Relaxed structures from a DFT study of an O vacancy near the interface of amorphous ZrO2 on amorphous Al2O3

They can include metastable forms and reference structures, such as a clean host or a free molecule. Learned potentials proposed many of the starting structures, and made any amorphous part.

A periodic cell (Al104O315Zr80, charge +2), relaxed in HSE06:
499
Lattice="11 11 0 -11 11 0 0 0 23.5601" pbc="T T T"
O 0.72 4.509 0.124
O 0.724 15.51 0.131
Zr 0.019 6.531 0.2
Zr 0.008 17.529 0.213
Zr 1.114 9.47 0.315
Zr 1.142 20.483 0.298
Zr -6.375 13.229 0.434
Zr 4.633 13.228 0.443
O -1.387 3.061 0.519
O 3.864 5.374 0.512
O -4.015 7.185 0.504
O 6.931 7.182 0.516
O 2.315 11.128 0.531
O -8.677 11.154 0.496
O -1.381 14.056 0.53
O 3.872 16.363 0.507
Zr -2.894 12.788 0.785
Zr 8.105 12.77 0.778
O -1.122 8.147 1.019
Zr -3.061 8.848 1.019
Zr 7.902 8.858 1.045
Zr -6.574 10.001 1.04
Zr 4.402 10.003 1.066
O -1.196 19.074 1.057
O -2.503 10.91 1.37
O 8.489 10.9 1.366
O 1.316 18.667 1.444
O 1.35 7.646 1.452
O -6.685 7.725 1.456
O 4.298 7.74 1.47
O 0.866 1.928 1.636
O -3.563 4.949 1.588
O -3.559 15.954 1.576
O 0.875 12.917 1.653
O -4.77 9.755 1.764
O 6.205 9.779 1.788
Zr -5.601 5.721 1.934
Zr 5.412 5.737 1.918
O -6.676 12.014 1.99
O 4.283 12.024 2.001
O -5.997 14.613 2.041
O -0.805 5.722 2.083
O 4.998 14.622 2.05
O -0.803 16.681 2.087
Zr -0.016 3.772 2.152
O 0.584 9.962 2.247
Zr 0.007 14.764 2.176
O 0.561 20.983 2.221
O 6.91 12.601 2.515
O -7.844 9.802 2.629
O -4.046 12.607 2.577
O 3.188 9.8 2.719
Zr -8.981 11.588 2.746
Zr 2.032 11.58 2.768
Zr -0.34 8.192 2.929
Zr -0.346 19.222 2.926
O 1.639 4.274 3.033
O -2.516 8.963 3.086
O 8.453 8.993 3.102
O 1.64 15.285 3.076
Zr 2.997 7.854 3.291
Zr -3.566 10.762 3.343
Zr -2.624 16.345 3.348
Zr 3.008 18.865 3.261
Zr -2.648 5.341 3.365
O 3.95 6.072 3.389
O -4.29 6.681 3.369
Zr 7.399 10.799 3.392
O 3.955 17.071 3.394
O -4.289 17.678 3.359
O -1.471 3.58 3.609
Zr -5.807 13.311 3.604
Zr 5.188 13.316 3.612
O -1.464 14.568 3.622
O 1.217 7.091 3.942
O 1.225 18.113 3.929
O -7.707 12.553 4.115
O 3.284 12.569 4.131
O 9.03 11.697 4.222
O -3.979 14.943 4.202
O 7.007 14.941 4.222
O -1.537 6.977 4.319
O -1.998 11.662 4.28
O -1.53 17.99 4.298
O -4.844 9.639 4.497
O 6.09 9.601 4.478
O -10.023 11.728 4.461
O 0.987 11.716 4.499
Zr 2.738 4.805 4.553
Zr 2.755 15.829 4.592
O -6.517 14.833 4.728
O -0.011 9.051 4.82
O 4.486 14.833 4.764
O -0.023 20.06 4.834
Zr -3.474 7.953 4.875
Zr 7.525 7.958 4.854
Zr -2.63 13.496 5.049
Zr 8.361 13.502 5.038
O -7.459 8.395 5.094
O 6.508 12.454 5.092
O 3.49 8.272 5.216
O -4.538 12.551 5.221
Zr 10.385 10.836 5.538
O 1.758 3.34 5.648
Zr -0.604 10.813 5.561
O -3.411 6.018 5.731
O 8.565 9.553 5.727
O 1.793 14.348 5.676
O -3.398 17.022 5.705
Zr 0.142 7.163 5.766
O -2.38 9.49 5.768
Zr 0.194 18.172 5.756
Zr -8.652 12.373 5.97
Zr 2.352 12.375 5.986
Zr -5.026 15.697 5.954
Zr 5.937 15.72 6.017
O 1.733 5.843 6.058
Zr 4.841 9.442 6.145
O 1.775 16.877 6.083
Zr -6.15 9.45 6.168
O -0.953 1.928 6.288
O 4.196 11.401 6.321
O -0.953 12.93 6.289
O -6.815 11.411 6.356
O -0.709 5.414 6.466
O 4.282 5.827 6.465
O -0.69 16.46 6.481
O 4.288 16.884 6.508
O -4.486 8.305 6.636
O 6.493 8.295 6.615
O -3.169 3.54 6.693
O -3.184 14.574 6.689
O 1.355 10.823 6.818
O -9.689 10.857 6.774
Zr 0.763 4.141 7.234
O -6.011 14.25 7.188
O 5.01 14.218 7.224
O 1.068 8.052 7.346
Zr 0.782 15.156 7.252
O 1.112 19.049 7.355
Zr 2.976 6.888 7.458
Zr 5.783 12.341 7.518
Zr -5.171 12.379 7.463
Zr -2.477 5.355 7.584
O -1.007 10.436 7.608
O 9.969 10.441 7.603
O 7.801 11.76 7.633
Zr -2.462 16.385 7.573
Zr -3.077 9.523 7.671
Zr 7.894 9.521 7.651
O -3.157 11.78 7.662
Zr 2.981 17.87 7.652
O 1.666 2.349 7.931
O -1.994 7.52 7.937
O -7.199 8.726 7.948
O 3.73 8.713 7.947
O 1.606 13.324 7.944
O -2.049 18.562 7.926
O -4.506 5.277 8.008
O -5.102 10.319 7.963
O 5.851 10.268 7.982
O -4.528 16.351 7.98
Zr -1.441 1.573 8.25
Zr -1.408 12.601 8.267
O -0.923 3.725 8.424
O -0.931 14.755 8.411
Zr 0.774 20.819 8.421
O 1.6 5.545 8.527
Zr 0.79 9.847 8.455
O 1.658 16.455 8.513
O 4.052 11.957 8.934
O -6.882 12.028 8.999
Zr -5.83 15.246 8.955
Zr 5.175 15.191 9.052
O -4.763 13.489 9.231
O 6.214 13.354 9.286
O 3.968 6.163 9.416
O 0.066 0.743 9.52
Zr -6.613 10.044 9.533
Zr 4.325 9.972 9.524
O 0.02 11.691 9.543
O 4.178 17.053 9.453
O -2.342 5.58 9.618
O -2.351 16.602 9.598
O 3.3 3.616 9.722
O -2.428 9.457 9.658
O 8.459 9.511 9.652
O -8.753 10.443 9.744
O 3.287 14.629 9.724
O 2.223 10.467 9.822
Zr -8.774 12.674 9.788
Zr 2.3 12.754 9.789
Zr -1.505 7.455 9.975
Zr -1.563 18.528 9.981
O 0.115 19.695 10.028
O -2.016 2.152 10.112
O 0.355 8.49 10.101
O -1.973 13.213 10.127
O -5.144 8.538 10.184
O 5.845 8.477 10.187
O 2.348 18.394 10.297
Zr 2.207 5.129 10.382
Zr 2.256 16.326 10.465
O 0.932 3.603 10.622
Zr -1.39 4.034 10.626
Zr -1.331 15.123 10.622
O 0.897 14.784 10.664
O -5.159 10.99 10.771
O 5.669 10.869 10.881
Zr -5.478 12.923 11.041
O -5.428 15.178 11.033
O -0.301 5.985 11.085
Zr 4.721 7.119 11.065
Zr -6.468 7.3 11.092
O 3.454 8.7 11.122
O 5.623 15.023 11.086
O -0.386 17.11 11.132
Zr -3.664 9.679 11.238
Zr 5.621 12.865 11.155
Zr 7.289 9.69 11.265
O -7.303 9.133 11.421
Zr -0.809 0.837 11.464
Zr -0.819 11.945 11.46
O -7.376 12.654 11.467
O 3.697 12.685 11.486
O -2.516 7.861 11.631
O -2.578 18.909 11.644
Zr 1.587 19.924 11.573
Zr 1.474 9.046 11.737
O 1.255 1.381 11.801
O 1.296 12.465 11.764
O 3.109 6.072 12.016
O -2.76 11.409 11.957
O 8.181 11.417 11.954
O -2.743 4.441 12.132
O -0.801 2.743 12.244
O -4.798 6.565 12.204
O -2.7 15.462 12.153
O 3.303 16.923 12.197
Al -4.457 4.826 12.29
O 6.263 6.521 12.252
O -0.084 10.155 12.325
O -0.781 13.796 12.267
Al -4.41 15.759 12.296
O -0.055 21.081 12.283
Al 0.904 3.14 12.384
Al 0.921 14.225 12.38
Al -0.216 6.229 12.851
Al -8.288 12.197 12.942
Al 2.736 12.276 12.935
O -4.585 13.178 12.868
Al -0.195 17.301 12.888
O 1.089 7.482 13.009
O 6.451 13.128 12.974
O 1.177 18.471 13.014
Al -3.429 7.352 13.135
O 0.74 4.772 13.205
O -3.99 9.115 13.186
O 6.96 9.11 13.216
O 0.711 15.817 13.248
Al -3.408 18.369 13.171
O -8.889 10.437 13.409
O 2.117 10.478 13.387
Al -2.905 12.402 13.504
Al 8.104 12.365 13.541
O 2.232 2.885 13.556
O 2.224 13.925 13.575
O -1.865 6.285 13.677
O -1.868 17.346 13.714
Al 2.74 6.607 13.753
O -6.767 11.64 13.812
O 4.228 11.662 13.843
O 9.823 11.752 13.831
Al 2.794 17.58 13.812
O -1.183 11.809 13.853
Al 0.313 21.661 14.049
O -4.363 4.63 14.051
O -7.408 8.187 14.12
O 3.556 8.217 14.07
Al 0.283 10.741 14.097
O -4.35 15.635 14.06
Al -2.58 4.564 14.152
Al -2.562 15.595 14.166
Al -7.409 10.008 14.436
Al 5.612 12.543 14.432
Al -5.407 12.575 14.352
O -2.337 2.833 14.455
O 4.383 5.88 14.533
Al 3.584 10.038 14.459
O -2.361 13.859 14.454
O -3.999 11.518 14.671
O 7.02 11.482 14.741
O 4.405 16.872 14.662
Al 1.53 4.082 14.844
Al -4.143 9.746 14.834
O -4.2 7.312 14.902
O 6.773 7.312 14.922
Al 6.845 9.716 14.873
Al 1.517 15.105 14.868
O 0.855 1.187 15.064
Al -0.769 2.12 15.085
Al 4.906 7.545 15.136
O 0.849 12.218 15.087
Al -0.794 13.159 15.097
O 1.967 5.842 15.227
Al -6.065 7.544 15.181
Al -5.607 15.645 15.276
Al 5.419 15.626 15.313
O 1.97 16.842 15.267
O -5.805 9.505 15.427
O 5.16 9.499 15.425
O -0.198 9.665 15.401
O -0.203 20.642 15.4
O -0.169 3.841 15.482
O -5.8 13.846 15.528
O -0.185 14.859 15.506
O 5.213 13.83 15.581
O -2.789 9.21 15.834
O 8.215 9.176 15.845
O -2.57 5.209 15.974
O -7.943 10.786 15.955
O 3.036 10.798 15.97
O -2.571 16.232 15.985
Al -2.802 7.335 16.09
Al -2.796 18.308 16.094
O 2.374 3.181 16.168
Al -8.826 12.325 16.223
Al 2.168 12.348 16.245
O 2.363 14.193 16.192
O -1.034 7.102 16.377
O -1.024 18.095 16.405
Al 9.319 10.419 16.545
O -1.386 12.241 16.493
O 9.625 12.218 16.485
Al -0.776 5.19 16.611
Al -1.695 10.442 16.556
Al -0.769 16.206 16.643
Al 0.039 8.475 16.69
Al 0.053 19.467 16.697
O 4.317 7.331 16.791
O -6.667 7.37 16.84
Al 2.23 6.257 16.978
O -5.182 15.905 17.034
Al 2.245 17.257 17.006
O 5.848 15.89 17.066
Al -6.668 10.317 17.183
Al 4.312 10.317 17.2
O 1.613 7.933 17.341
Al -5.524 13.428 17.3
Al 5.489 13.416 17.346
O -5.726 11.755 17.433
O 1.621 18.929 17.355
Al -3.368 4.664 17.512
O 0.683 5.531 17.547
O 5.278 11.737 17.46
O -3.78 13.877 17.525
O 7.235 13.851 17.549
Al -3.396 15.691 17.51
O 0.699 16.528 17.576
O -3.643 7.157 17.669
Al -2.519 12.683 17.737
Al 8.502 12.658 17.738
O -3.652 18.132 17.668
O -0.662 9.718 17.819
O -3 11.002 17.797
O 8.005 10.982 17.793
O -0.651 20.709 17.822
O -8.576 12.535 17.932
Al 2.499 3.378 17.96
Al -5.384 7.63 17.99
Al 5.599 7.603 17.956
O 2.441 12.541 17.95
Al 2.508 14.388 17.981
O -1.444 4.366 18.108
O 3.146 5.18 18.054
O -1.441 15.389 18.129
O 3.166 16.184 18.082
O 5.516 9.329 18.164
O -5.472 9.356 18.192
O -8.036 10.073 18.411
O 2.953 10.072 18.418
O -6.642 14.165 18.546
Al 4.846 4.973 18.602
O 4.367 14.163 18.574
Al 4.872 15.979 18.621
Al 2.1 8.659 18.891
Al -4.124 10.248 18.877
Al 6.857 10.239 18.861
Al 2.111 19.664 18.895
O 1.128 3.561 19.13
Al 0.107 5.066 19.232
O 1.137 14.559 19.151
O -1.87 2.028 19.312
O -3.401 5.116 19.259
O -5.697 6.58 19.34
O 5.273 6.575 19.321
O -1.891 13.051 19.309
O -3.417 16.121 19.261
Al 0.114 16.059 19.253
Al -2.981 6.954 19.436
Al -0.342 10.382 19.433
Al -8.366 11.516 19.445
Al -2.993 17.962 19.443
Al -0.339 21.373 19.436
Al 2.635 11.515 19.461
O -1.252 6.823 19.66
O 7.644 8.848 19.652
O -3.329 8.854 19.654
O -1.267 17.843 19.689
Al -2.215 3.809 19.764
O 0.64 8.979 19.85
O -10.185 11.634 19.757
O 0.815 11.638 19.761
Al -2.221 14.828 19.77
O 0.653 19.979 19.862
O 1.093 6.216 20.247
O 2.999 7.921 20.195
O 3.009 18.913 20.192
O -4.337 11.421 20.263
O 6.656 11.408 20.258
O 1.084 17.217 20.271
Al 0.937 2.321 20.378
Al 0.944 13.32 20.397
O -5.717 15.42 20.413
O 5.294 15.421 20.427
O -8.303 13.016 20.458
O 2.701 13.012 20.477
Al -0.012 7.546 20.633
O 9.405 10.749 20.585
O -1.592 10.777 20.581
Al -7.082 14.226 20.593
Al 3.926 14.223 20.597
O -0.779 4.199 20.74
Al 8.23 12.246 20.688
Al -2.771 12.268 20.694
Al -0.015 18.555 20.65
O 3.695 10.649 20.776
O -7.302 10.65 20.771
O -0.78 15.197 20.752
Al 2.666 6.315 21.047
O -3.224 14.011 21.014
O 7.777 13.994 21.001
Al 2.668 17.311 21.05
Al -5.243 6.055 21.112
Al 5.736 6.055 21.103
O -3.73 6.981 21.14
O -3.753 17.979 21.144
Al -3.779 8.713 21.348
O 2.947 4.543 21.38
Al 7.207 8.714 21.352
Al -7.054 8.907 21.35
Al 3.935 8.908 21.361
Al -5.76 11.292 21.436
Al 5.238 11.288 21.446
O 2.95 15.54 21.383
O -5.363 9.376 21.645
O -5.992 13.224 21.605
O 5.015 13.218 21.605
O 5.626 9.377 21.655
Al -4.662 14.44 21.82
Al 6.346 14.436 21.817
O -6.625 6.939 21.89
O 4.36 6.943 21.89
O 0.428 2.403 22.1
O 0.431 13.401 22.116
O 0.081 8.054 22.34
Al -1.535 10.621 22.335
Al 9.457 10.599 22.342
O 0.075 19.068 22.363
O -4.575 5.048 22.514
O -2.576 12.021 22.477
O 8.417 12.003 22.47
O -4.596 16.051 22.513
Al -0.672 3.844 22.555
O -2.672 9.29 22.589
O 8.313 9.274 22.603
Al -0.673 14.843 22.567
O 2.018 6.398 22.777
O 2.026 17.402 22.784
O -1.603 5.486 22.948
O -1.613 16.487 22.95
O 0.017 21.918 23.047
O -7.839 8.89 23.054
O 3.143 8.89 23.062
O 0.02 10.925 23.052
Al 2.502 4.556 23.151
O -5.912 11.339 23.224
O 5.072 11.336 23.238
Al 2.503 15.549 23.153
Al 1.273 1.548 23.467
O 2.764 2.786 23.457
Al -3.274 5.674 23.511
Al 3.528 7.09 23.531
Al 1.276 12.536 23.484
O -4.452 13.7 23.497
O 6.55 13.701 23.491
O 2.768 13.776 23.464
Al -3.289 16.694 23.499
Al 3.547 18.08 23.518

A periodic cell (Al104O315Zr80, charge +1, net moment 1 μB), relaxed in HSE06:
499
Lattice="11 11 0 -11 11 0 0 0 23.5601" pbc="T T T"
Al 3.271 7.132 0.092
Al 3.285 18.125 0.091
O 0.696 4.503 0.152
Zr 0.014 6.548 0.167
O 0.701 15.504 0.165
Zr 0.014 17.548 0.178
Zr 1.097 9.46 0.395
Zr -6.389 13.226 0.424
Zr 4.619 13.229 0.43
Zr 1.095 20.459 0.392
O -1.401 3.071 0.524
O -3.878 7.256 0.484
O 7.096 7.252 0.499
O -1.398 14.076 0.532
O 3.725 5.407 0.557
O -8.715 11.143 0.583
O 2.287 11.141 0.596
O 3.731 16.401 0.563
Zr -2.887 12.793 0.81
Zr 8.114 12.774 0.81
O -0.907 8.275 1.06
Zr -2.953 8.896 1.051
Zr 8.027 8.906 1.06
Zr -6.531 9.97 1.052
Zr 4.467 9.975 1.06
O -0.926 19.265 1.063
O 1.648 7.556 1.264
O 1.637 18.554 1.287
O -6.637 7.745 1.444
O 4.361 7.755 1.439
O -2.44 10.94 1.422
O 8.565 10.927 1.412
O -3.593 4.99 1.603
O -3.588 15.982 1.59
O 0.849 1.941 1.676
O -4.697 9.784 1.739
O 0.857 12.942 1.691
O 6.295 9.799 1.758
Zr -5.676 5.751 1.913
Zr 5.331 5.758 1.892
O -6.655 12.043 1.992
O 4.328 12.051 1.998
O -6.016 14.642 2.005
O 4.983 14.643 2.016
O -0.788 5.846 2.111
O -0.787 16.836 2.117
Zr -0.011 3.803 2.16
Zr 0.005 14.805 2.18
O 0.742 9.814 2.386
O 0.73 20.816 2.382
O -4.038 12.616 2.603
O 6.944 12.6 2.573
O -7.702 9.841 2.694
O 3.311 9.845 2.719
Zr -8.935 11.577 2.76
Zr 2.072 11.572 2.773
O 1.588 4.299 3.104
Zr -0.344 8.047 3.065
O -2.505 8.938 3.113
O 8.482 8.934 3.114
O 1.586 15.31 3.142
Zr -0.369 19.06 3.064
Zr 2.991 7.903 3.263
Zr 2.97 18.903 3.255
Zr -2.719 5.341 3.396
O 3.933 6.109 3.378
O -4.35 6.692 3.386
O 6.655 6.683 3.38
Zr -3.575 10.768 3.383
Zr 7.412 10.774 3.437
Zr -2.713 16.334 3.38
O 3.919 17.107 3.39
O -1.524 3.595 3.561
Zr -5.825 13.364 3.594
Zr 5.183 13.355 3.595
O -1.518 14.584 3.572
O 1.268 7.075 3.883
O 1.237 18.097 3.935
O -7.704 12.563 4.115
O 3.302 12.554 4.134
O 9.06 11.715 4.182
O -4.038 14.929 4.215
O 6.949 14.922 4.213
O -1.976 11.683 4.255
O -1.599 6.954 4.391
O -1.611 17.946 4.385
O -4.888 9.609 4.482
O 6.059 9.566 4.468
O -10.022 11.729 4.463
O 0.984 11.716 4.487
Zr 2.672 4.951 4.604
Zr 2.695 15.948 4.642
O -6.576 14.892 4.693
O 4.43 14.877 4.72
Zr -3.523 7.949 4.88
Zr 7.468 7.942 4.865
O -0.069 8.952 4.961
Zr -2.652 13.491 5.026
Zr 8.348 13.486 5
O -0.115 19.959 4.964
O -7.5 8.388 5.13
O 6.494 12.429 5.118
O 3.478 8.345 5.177
O -4.548 12.509 5.198
Zr -0.593 10.808 5.542
Zr 10.395 10.828 5.514
O 8.472 9.661 5.65
O 1.839 3.386 5.68
O -3.46 5.983 5.71
O -2.454 9.572 5.717
O 1.845 14.375 5.702
O -3.476 16.992 5.719
Zr -8.667 12.387 5.96
Zr 2.342 12.385 5.973
Zr -5.135 15.72 5.974
Zr 5.867 15.73 5.991
O 1.602 5.926 6.126
Zr -0.102 7.155 6.083
Zr -0.056 18.148 6.051
Zr 4.797 9.443 6.153
Zr -6.198 9.455 6.154
O 1.636 16.912 6.162
O -0.996 1.912 6.266
O -0.772 5.175 6.307
O -6.854 11.414 6.327
O 4.152 11.408 6.346
O -0.976 12.93 6.285
O -0.762 16.191 6.328
O 4.173 5.853 6.452
O 4.187 16.879 6.469
O -3.256 3.476 6.676
O -4.481 8.328 6.66
O 6.514 8.322 6.653
O -3.25 14.501 6.693
O 1.313 10.842 6.794
O -9.71 10.851 6.761
Zr 0.763 4.125 7.235
O 4.934 14.248 7.211
O -6.1 14.259 7.184
Zr 0.77 15.131 7.248
Zr -5.231 12.424 7.44
O 1.14 19.084 7.433
Zr -2.47 5.236 7.528
O 1.108 8.094 7.459
Zr 5.763 12.402 7.489
Zr -2.486 16.28 7.524
Zr 2.883 6.88 7.579
Zr -3.161 9.7 7.596
Zr 7.837 9.691 7.573
O 9.936 10.45 7.574
O -1.047 10.465 7.596
O -1.597 18.335 7.647
O -1.567 7.291 7.679
O -3.197 11.813 7.674
O 7.789 11.795 7.67
Zr 2.917 17.898 7.668
O 1.563 2.29 7.912
O -5.151 10.367 7.927
O -4.525 5.29 7.973
O -7.194 8.733 7.962
O 3.763 8.713 7.969
O 5.837 10.332 7.955
O 1.578 13.298 7.952
O -4.571 16.311 7.976
Zr -1.418 1.588 8.246
Zr -1.416 12.612 8.263
O -0.984 3.714 8.407
O -0.955 14.736 8.433
Zr 0.767 20.868 8.438
O 1.582 5.459 8.523
Zr 0.778 9.895 8.466
O 1.596 16.46 8.546
O -6.936 12.03 8.939
O 4.093 12.015 8.976
Zr -5.915 15.244 8.996
Zr 5.161 15.23 9.037
O 6.232 13.418 9.243
O -4.81 13.49 9.217
O 4.149 17.066 9.445
O 0.016 0.704 9.521
O 3.994 6.155 9.459
O -2.534 9.257 9.495
O 8.4 9.278 9.492
Zr 4.336 10.002 9.524
Zr -6.644 10.059 9.532
O -2.368 16.607 9.55
O -2.347 5.588 9.566
O -0.017 11.691 9.553
O 3.23 3.632 9.701
O 3.278 14.644 9.733
O -8.766 10.44 9.767
O 2.232 10.503 9.782
Zr -8.738 12.769 9.771
Zr 2.297 12.784 9.803
Zr -1.471 7.414 9.911
Zr -1.504 18.464 9.907
O 0.104 19.702 10.033
O -2.015 2.153 10.119
O 0.264 8.589 10.097
O -2.009 13.199 10.134
O -5.176 8.533 10.18
O 5.832 8.505 10.188
O 2.341 18.401 10.306
Zr 2.107 5.267 10.516
Zr 2.224 16.327 10.474
O 0.809 3.646 10.592
Zr -1.384 4.023 10.609
Zr -1.351 15.099 10.609
O -5.12 10.982 10.698
O 0.897 14.744 10.653
O 5.758 10.895 10.825
O -0.29 6.033 11.075
Zr 4.685 7.162 11.078
Zr -6.489 7.301 11.09
Zr -5.412 12.914 11.063
Zr 5.603 12.876 11.092
O 5.619 15.042 11.068
O -5.437 15.133 11.057
O -0.357 17.075 11.099
O 3.491 8.809 11.175
Zr -3.665 9.624 11.184
Zr 7.33 9.639 11.205
O -7.304 9.144 11.431
Zr -0.781 0.85 11.464
Zr -0.812 11.93 11.472
O -7.306 12.632 11.459
O 3.694 12.674 11.495
O -2.477 7.848 11.591
O -2.502 18.88 11.602
Zr 1.591 19.947 11.564
O 1.303 1.421 11.746
Zr 1.475 9.006 11.711
O 1.295 12.455 11.767
O 8.241 11.348 11.913
O -2.746 11.35 11.932
O -2.732 4.451 12.124
O 3.175 6.101 12.109
O -2.713 15.459 12.125
O 6.276 6.537 12.216
O -4.785 6.571 12.183
O 3.3 16.923 12.2
O -0.8 2.733 12.27
Al 0.908 3.156 12.346
Al -4.45 4.833 12.268
O -0.065 10.147 12.33
O -0.789 13.793 12.258
Al -4.418 15.782 12.281
O -0.029 21.104 12.285
Al 0.916 14.211 12.378
Al -0.216 6.249 12.85
Al -8.258 12.211 12.917
Al 2.737 12.257 12.94
O -4.543 13.142 12.89
O 6.466 13.096 12.912
Al -0.185 17.293 12.863
O 1.09 7.488 13.03
O 1.171 18.471 13.002
Al -3.406 7.345 13.107
O -3.979 9.103 13.144
Al -3.371 18.358 13.132
O 0.768 4.795 13.157
O 6.997 9.096 13.163
O 0.726 15.812 13.228
O -8.877 10.464 13.399
O 2.121 10.473 13.396
O 2.221 2.88 13.544
Al 8.114 12.343 13.499
Al -2.894 12.368 13.499
O 2.215 13.907 13.579
O -1.86 6.288 13.669
O -1.851 17.32 13.687
Al 2.767 6.621 13.801
O -6.754 11.649 13.823
O 4.233 11.66 13.844
O 9.826 11.743 13.836
O -1.17 11.801 13.843
Al 2.788 17.585 13.809
O -4.362 4.634 14.029
O -4.345 15.645 14.043
Al -2.579 4.551 14.132
O -7.419 8.191 14.123
O 3.559 8.225 14.111
Al 0.302 10.723 14.096
Al 0.326 21.669 14.057
Al -2.56 15.581 14.153
O -2.355 2.818 14.44
Al -7.407 10.015 14.429
Al 5.63 12.543 14.397
Al -5.383 12.557 14.377
O -2.358 13.844 14.445
Al 3.591 10.039 14.461
O 4.405 5.901 14.584
O -3.978 11.484 14.672
O 7.031 11.467 14.696
O 4.41 16.884 14.663
Al 1.535 4.072 14.829
Al -4.133 9.709 14.811
Al 6.868 9.7 14.831
O -4.193 7.332 14.888
O 6.801 7.332 14.903
Al 1.524 15.094 14.865
O 0.848 1.188 15.079
Al -0.781 2.116 15.073
O 0.847 12.204 15.107
Al -0.793 13.145 15.1
O 1.971 5.826 15.232
Al -6.066 7.553 15.182
Al 4.929 7.567 15.163
Al 5.427 15.633 15.298
Al -5.583 15.655 15.281
O 1.974 16.832 15.26
O -0.178 3.848 15.44
O -5.799 9.501 15.409
O 5.191 9.504 15.412
O -0.197 9.655 15.401
O -0.187 20.638 15.396
O 5.228 13.84 15.541
O -5.783 13.862 15.517
O -0.183 14.851 15.489
O -2.782 9.201 15.831
O 8.228 9.187 15.833
O -2.576 5.205 15.962
O -7.951 10.77 15.95
O 3.042 10.786 15.972
O -2.57 16.224 15.975
Al -2.806 7.332 16.095
Al -2.797 18.325 16.104
O 2.372 3.175 16.167
Al -8.821 12.316 16.225
O 2.371 14.185 16.194
Al 2.179 12.336 16.251
O -1.034 7.093 16.378
O -1.024 18.092 16.401
Al 9.324 10.425 16.543
O -1.402 12.231 16.493
O 9.615 12.224 16.486
Al -0.781 5.182 16.596
Al -1.697 10.432 16.559
Al -0.772 16.198 16.628
Al 0.041 8.467 16.69
Al 0.057 19.465 16.694
O -6.653 7.387 16.846
O 4.346 7.367 16.819
Al 2.22 6.237 16.985
O -5.164 15.9 17.043
Al 2.24 17.243 17.003
O 5.848 15.883 17.059
Al -6.658 10.318 17.173
Al 4.331 10.322 17.2
O 1.613 7.915 17.338
Al -5.523 13.445 17.29
Al 5.486 13.435 17.316
O 1.623 18.916 17.35
O -5.741 11.774 17.362
O 5.264 11.764 17.408
Al -3.363 4.648 17.5
O 0.685 5.495 17.526
O 7.234 13.846 17.524
O -3.776 13.863 17.514
Al -3.376 15.667 17.504
O 0.701 16.499 17.553
O -3.648 7.167 17.677
Al -2.528 12.665 17.748
Al 8.49 12.653 17.743
O -3.649 18.158 17.681
O -0.657 9.713 17.818
O -2.993 10.981 17.822
O 8.015 10.972 17.812
O -0.646 20.712 17.815
O -8.553 12.53 17.933
Al 2.51 3.372 17.961
O 3.164 5.176 18.049
Al -5.384 7.647 18.008
Al 5.61 7.632 17.992
O 2.456 12.537 17.956
Al 2.519 14.382 17.985
O -1.442 4.356 18.096
O -1.439 15.373 18.117
O 3.178 16.181 18.077
O -5.451 9.377 18.196
O 5.542 9.361 18.189
O -8.025 10.066 18.4
O 2.962 10.064 18.409
Al 4.87 4.986 18.617
O -6.621 14.171 18.565
O 4.385 14.17 18.584
Al 4.889 15.988 18.631
Al 2.114 8.648 18.885
Al -4.091 10.217 18.924
Al 6.901 10.219 18.908
Al 2.126 19.655 18.888
O 1.138 3.543 19.133
Al 0.115 5.044 19.216
O -3.408 5.102 19.241
O 1.143 14.544 19.154
Al 0.121 16.043 19.236
O -3.415 16.11 19.247
O -1.905 2.047 19.32
O 5.282 6.586 19.347
O -1.918 13.06 19.32
O -5.697 6.591 19.359
Al -0.327 10.378 19.432
Al -8.347 11.5 19.449
Al -0.325 21.375 19.43
Al -3.006 6.932 19.457
Al 2.655 11.499 19.465
Al -3.006 17.941 19.463
O -1.272 6.81 19.656
O -3.335 8.823 19.711
O 7.654 8.826 19.706
O -1.275 17.826 19.679
Al -2.216 3.822 19.772
O 0.648 8.971 19.836
O -10.168 11.63 19.756
O 0.832 11.63 19.767
Al -2.219 14.834 19.78
O 0.659 19.974 19.842
O 1.112 6.225 20.165
O 3.017 7.918 20.182
O 1.108 17.224 20.189
O 3.023 18.913 20.184
O -4.331 11.414 20.282
O 6.669 11.409 20.277
Al 0.968 2.311 20.393
Al 0.973 13.309 20.41
O -5.696 15.433 20.442
O -8.277 13.001 20.459
O 2.725 12.999 20.479
O 5.311 15.435 20.451
Al -0.011 7.529 20.601
O -1.579 10.793 20.573
O 9.424 10.781 20.575
Al -7.057 14.216 20.584
Al 3.95 14.215 20.591
Al -0.004 18.539 20.614
O -0.772 4.212 20.738
Al -2.775 12.28 20.718
Al 8.228 12.269 20.714
O -7.288 10.625 20.769
O 3.716 10.626 20.771
O -0.774 15.212 20.751
Al 2.67 6.305 21.02
O 7.798 14.03 21.05
Al 2.673 17.303 21.027
O -3.207 14.038 21.055
Al -5.307 6.075 21.18
Al 5.683 6.074 21.171
O -3.752 6.939 21.174
O -3.765 17.944 21.174
O 2.953 4.521 21.357
Al -3.774 8.674 21.416
Al 7.219 8.679 21.412
Al -7.063 8.872 21.397
Al 3.935 8.872 21.398
Al -5.761 11.271 21.447
O 2.958 15.521 21.366
Al 5.243 11.271 21.451
O -5.974 13.222 21.607
O 5.035 13.221 21.609
O -5.361 9.353 21.688
O 5.636 9.356 21.694
O -6.7 6.945 21.948
O 4.294 6.947 21.941
Al -4.66 14.456 21.85
Al 6.35 14.453 21.853
O 0.424 2.402 22.106
O 0.428 13.405 22.12
O 0.028 8.033 22.305
Al -1.504 10.633 22.322
Al 9.491 10.621 22.326
O 0.046 19.045 22.32
O -2.563 12.018 22.493
O 8.428 12.005 22.489
Al -0.686 3.84 22.558
O -4.644 5.061 22.596
O -2.626 9.3 22.599
O 8.369 9.287 22.601
Al -0.683 14.843 22.569
O -4.652 16.063 22.592
O 1.925 6.342 22.672
O 1.932 17.342 22.685
O -1.61 5.48 22.956
O -1.61 16.488 22.961
Al 2.465 4.541 23.125
O -7.9 8.919 23.068
O 3.096 8.924 23.063
O 0.029 10.937 23.085
Al 2.468 15.54 23.132
O 0.025 21.936 23.084
O -5.944 11.334 23.225
O 5.058 11.337 23.232
Al 1.24 1.531 23.503
O 2.741 2.77 23.451
Al -3.28 5.692 23.524
Al 1.247 12.534 23.516
O -4.452 13.686 23.511
O 6.554 13.688 23.513
O 2.746 13.769 23.459
Al -3.285 16.702 23.516
